Relaxed structures: P4/nmm CaHBr(001) on F-43m TiPtSn(100)

5 cells of CaHBr(001) on 4 of TiPtSn(100), with [2-10] along [01-1]; the film is strained by +1.8% and +1.8% in the plane and −2.9% along its normal. The learned potential PET-MAD placed the film on the substrate, for up to three pairs of terminations. DFT then relaxed up to 6 Å on each side of the interface, with the rest of the substrate held and the rest of the film rigid, and the same atoms of each slab alone.

The interface (30 Br, 30 Ca, 30 H, 32 Pt, 32 Sn and 32 Ti atoms), relaxed in r2SCAN+rVV10:
186
Lattice="0 8.7377 0 -8.7377 0 0 0 0 60.48" pbc="T T F"
Pt -4.374 2.181 6.808
Pt -0.005 6.55 6.808
Sn -0.004 0.301 7.772
Sn -0.006 4.059 7.771
Sn -4.373 4.67 7.772
Sn -4.375 8.428 7.771
Ti -6.458 2.185 8.102
Ti -2.291 2.183 8.104
Ti -6.66 6.552 8.104
Ti -2.089 6.554 8.102
Pt -6.556 4.365 9.5
Pt -2.188 4.367 9.501
Pt -6.557 8.736 9.501
Pt -2.188 8.734 9.5
Ti -4.369 0 11.008
Ti 0 0.002 11.01
Ti -4.369 4.371 11.01
Ti 0 4.369 11.008
Sn -6.553 2.183 11.071
Sn -2.183 2.182 11.071
Sn -6.552 6.551 11.071
Sn -2.184 6.551 11.071
Pt -4.369 2.184 12.582
Pt 0 2.184 12.582
Pt -4.369 6.553 12.582
Pt 0 6.553 12.582
Sn -4.369 0 14.127
Sn 0 0 14.127
Ti -6.553 2.184 14.127
Ti -2.184 2.184 14.127
Sn -4.369 4.369 14.127
Sn 0 4.369 14.127
Ti -6.553 6.553 14.127
Ti -2.184 6.553 14.127
Pt -6.553 0 15.671
Pt -2.184 0 15.671
Pt -6.553 4.369 15.671
Pt -2.184 4.369 15.671
Ti -4.369 0 17.216
Ti 0 0 17.216
Sn -6.553 2.184 17.216
Sn -2.184 2.184 17.216
Ti -4.369 4.369 17.216
Ti 0 4.369 17.216
Sn -6.553 6.553 17.216
Sn -2.184 6.553 17.216
Pt -4.369 2.184 18.76
Pt 0 2.184 18.76
Pt -4.369 6.553 18.76
Pt 0 6.553 18.76
Sn -4.369 0 20.305
Sn 0 0 20.305
Ti -6.553 2.184 20.305
Ti -2.184 2.184 20.305
Sn -4.369 4.369 20.305
Sn 0 4.369 20.305
Ti -6.553 6.553 20.305
Ti -2.184 6.553 20.305
Pt -6.553 0 21.85
Pt -2.184 0 21.85
Pt -6.553 4.369 21.85
Pt -2.184 4.369 21.85
Ti -4.369 0 23.394
Ti 0 0 23.394
Sn -6.553 2.184 23.394
Sn -2.184 2.184 23.394
Ti -4.369 4.369 23.394
Ti 0 4.369 23.394
Sn -6.553 6.553 23.394
Sn -2.184 6.553 23.394
Pt -4.369 2.184 24.939
Pt 0 2.184 24.939
Pt -4.369 6.553 24.939
Pt 0 6.553 24.939
Sn -4.369 0.003 26.464
Ti -6.555 2.172 26.499
Ti -2.185 2.192 26.494
Sn -8.731 4.372 26.451
Sn -4.367 4.367 26.458
Ti -6.545 6.545 26.499
Ti -2.185 6.566 26.497
Sn -0.001 8.736 26.464
Pt -2.191 0.012 27.99
Pt -6.548 4.356 27.996
Pt -2.18 4.39 27.98
Pt -6.548 8.715 27.997
Ti -0.002 4.287 29.442
Ti -8.709 0.022 29.484
Ti -4.378 4.43 29.48
Ti -4.372 8.701 29.512
Sn -2.451 2.214 29.65
Sn -6.339 2.16 29.69
Sn -6.763 6.525 29.709
Sn -1.927 6.576 29.674
Pt -0.042 2.152 30.793
Pt -4.333 6.541 30.845
Br -4.629 8.719 33.059
Br -2.949 5.106 33.2
Br -8.224 6.961 33.229
Br -1.143 1.667 33.32
Br -6.426 3.489 33.273
Ca -5.556 6.08 34.423
Ca -7.286 0.824 34.483
Ca -3.818 2.576 34.527
Ca -2.058 7.788 34.504
Ca -0.29 4.331 34.552
H -3.814 6.944 35.731
H -6.391 7.826 35.729
H -2.94 0.808 35.751
H -5.538 1.671 35.752
H -8.157 2.57 35.783
H -2.053 3.44 35.772
H -4.673 4.333 35.773
H -7.292 5.22 35.774
H -1.2 6.059 35.772
H -0.301 8.681 35.779
Ca -1.172 1.689 37.026
Ca -6.416 3.454 37.015
Ca -2.939 5.192 37.036
Ca -8.16 6.948 37.02
Ca -4.675 8.679 37.046
Br -7.294 0.823 38.294
Br -3.799 2.571 38.294
Br -0.304 4.319 38.294
Br -5.546 6.066 38.294
Br -2.051 7.814 38.294
Br -1.177 1.693 40.874
Br -6.42 3.441 40.874
Br -2.924 5.188 40.874
Br -8.167 6.936 40.874
Br -4.672 8.683 40.874
Ca -7.294 0.821 42.14
Ca -3.799 2.568 42.14
Ca -0.303 4.316 42.14
Ca -5.546 6.063 42.14
Ca -2.051 7.811 42.14
H -2.925 0.822 43.411
H -5.548 1.696 43.411
H -8.168 2.569 43.411
H -2.053 3.444 43.411
H -4.673 4.317 43.411
H -7.295 5.191 43.411
H -1.177 6.064 43.411
H -3.8 6.939 43.411
H -6.42 7.812 43.411
H -0.305 8.687 43.411
Ca -1.178 1.698 44.682
Ca -6.42 3.446 44.682
Ca -2.925 5.193 44.682
Ca -8.168 6.941 44.682
Ca -4.673 8.688 44.682
Br -7.294 0.823 45.949
Br -3.799 2.571 45.949
Br -0.304 4.319 45.949
Br -5.546 6.066 45.949
Br -2.051 7.814 45.949
Br -1.177 1.693 48.529
Br -6.42 3.441 48.529
Br -2.924 5.188 48.529
Br -8.167 6.936 48.529
Br -4.672 8.683 48.529
Ca -7.301 0.822 49.786
Ca -3.806 2.569 49.786
Ca -0.311 4.317 49.786
Ca -5.554 6.064 49.786
Ca -2.059 7.812 49.786
H -2.928 0.824 51.059
H -5.553 1.695 51.06
H -8.171 2.571 51.059
H -2.058 3.442 51.06
H -4.676 4.319 51.059
H -7.301 5.19 51.06
H -1.181 6.066 51.059
H -3.805 6.937 51.06
H -6.423 7.814 51.059
H -0.31 8.685 51.06
Ca -1.18 1.698 52.322
Ca -6.423 3.445 52.322
Ca -2.928 5.193 52.322
Ca -8.171 6.94 52.322
Ca -4.675 8.688 52.322
Br -7.297 0.824 53.649
Br -3.802 2.571 53.649
Br -0.307 4.319 53.649
Br -5.549 6.066 53.649
Br -2.054 7.814 53.649

The strained slab of P4/nmm CaHBr(001) alone (30 Br, 30 Ca and 30 H atoms), relaxed in r2SCAN+rVV10:
90
Lattice="0 8.7377 0 -8.7377 0 0 0 0 33.6" pbc="T T F"
Br -1.172 1.697 6.564
Br -6.416 3.445 6.562
Br -2.92 5.192 6.563
Br -8.163 6.939 6.562
Br -4.668 8.688 6.562
Ca -7.289 0.827 7.882
Ca -3.795 2.575 7.886
Ca -0.299 4.322 7.886
Ca -5.542 6.069 7.886
Ca -2.048 7.816 7.885
H -2.92 0.824 9.151
H -5.544 1.698 9.151
H -8.164 2.57 9.151
H -2.049 3.445 9.152
H -4.668 4.318 9.152
H -7.291 5.192 9.151
H -1.174 6.066 9.152
H -3.796 6.941 9.151
H -6.417 7.813 9.152
H -0.301 8.688 9.15
Ca -1.172 1.696 10.42
Ca -6.415 3.444 10.424
Ca -2.919 5.193 10.424
Ca -8.163 6.94 10.423
Ca -4.668 8.688 10.425
Br -7.287 0.819 11.683
Br -3.792 2.567 11.683
Br -0.297 4.314 11.683
Br -5.54 6.062 11.683
Br -2.045 7.81 11.683
Br -1.17 1.689 14.262
Br -6.413 3.437 14.262
Br -2.918 5.184 14.262
Br -8.161 6.932 14.262
Br -4.665 8.679 14.262
Ca -7.287 0.817 15.529
Ca -3.792 2.564 15.529
Ca -0.297 4.312 15.529
Ca -5.54 6.059 15.529
Ca -2.045 7.807 15.529
H -2.918 0.818 16.8
H -5.541 1.692 16.8
H -8.161 2.565 16.8
H -2.046 3.44 16.8
H -4.666 4.313 16.8
H -7.289 5.188 16.8
H -1.171 6.06 16.8
H -3.794 6.935 16.8
H -6.413 7.808 16.8
H -0.299 8.683 16.8
Ca -1.171 1.694 18.07
Ca -6.414 3.442 18.07
Ca -2.919 5.189 18.07
Ca -8.161 6.937 18.07
Ca -4.666 8.684 18.07
Br -7.287 0.819 19.338
Br -3.792 2.567 19.338
Br -0.297 4.314 19.338
Br -5.54 6.062 19.338
Br -2.045 7.81 19.338
Br -1.17 1.689 21.918
Br -6.413 3.437 21.918
Br -2.918 5.184 21.918
Br -8.161 6.932 21.918
Br -4.665 8.679 21.918
Ca -7.295 0.818 23.175
Ca -3.8 2.565 23.175
Ca -0.305 4.313 23.175
Ca -5.547 6.061 23.175
Ca -2.052 7.808 23.175
H -2.922 0.82 24.448
H -5.546 1.691 24.449
H -8.164 2.567 24.448
H -2.051 3.438 24.449
H -4.669 4.315 24.448
H -7.294 5.186 24.449
H -1.174 6.062 24.448
H -3.799 6.933 24.449
H -6.417 7.81 24.448
H -0.304 8.681 24.449
Ca -1.174 1.694 25.711
Ca -6.417 3.441 25.711
Ca -2.921 5.189 25.711
Ca -8.164 6.936 25.711
Ca -4.669 8.684 25.711
Br -7.29 0.82 27.038
Br -3.795 2.567 27.038
Br -0.3 4.315 27.038
Br -5.543 6.062 27.038
Br -2.048 7.81 27.038
